Relaxed crystal structures

Ba2ZnPb (Fm-3m), relaxed in r2SCAN+rVV10:
{"group": "Fm-3m", "cell": {"a": 8.349}, "sites": [["Ba", "8c", 0.25, 0.25, 0.25], ["Zn", "4a", 0, 0, 0], ["Pb", "4b", 0.5, 0.5, 0.5]]}

K2PtZn (P-3m1), relaxed in r2SCAN+rVV10:
{"group": "P-3m1", "cell": {"a": 5.475, "c": 4.832}, "sites": [["K", "2d", "1/3", "2/3", 0.1951], ["Zn", "1b", 0, 0, 0.5], ["Pt", "1a", 0, 0, 0]]}

Cs2ZnPb (Cmcm), relaxed in r2SCAN+rVV10:
{"group": "Cmcm", "cell": {"a": 12.006, "b": 8.214, "c": 7.036}, "sites": [["Cs", "8g", 0.1655, 0.3373, 0.25], ["Zn", "4a", 0, 0, 0], ["Pb", "4c", 0, 0.761, 0.25]]}

HgZnPo2 (I-42d), relaxed in r2SCAN+rVV10:
{"group": "I-42d", "cell": {"a": 6.52, "c": 12.91}, "sites": [["Hg", "4a", 0, 0, 0], ["Zn", "4b", 0, 0, 0.5], ["Po", "8d", 0.2748, 0.25, 0.125]]}

HgZnPo2 (P41212), no spin, relaxed in r2SCAN+rVV10:
{"group": "P4_12_12", "cell": {"a": 7.91, "c": 9.244}, "sites": [["Zn", "4a", 0.1731, 0.1731, 0], ["Hg", "4a", 0.8179, 0.8179, 0], ["Po", "8b", 0.3264, 0.3068, 0.7644]]}

HgZnPo2 (P3221), no spin, relaxed in r2SCAN+rVV10:
{"group": "P3_221", "cell": {"a": 4.514, "c": 20.808}, "sites": [["Hg", "3a", 0.6603, 0, "2/3"], ["Zn", "3b", 0.5828, 0, "1/6"], ["Po", "6c", 0.528, -0.0138, 0.4238]]}
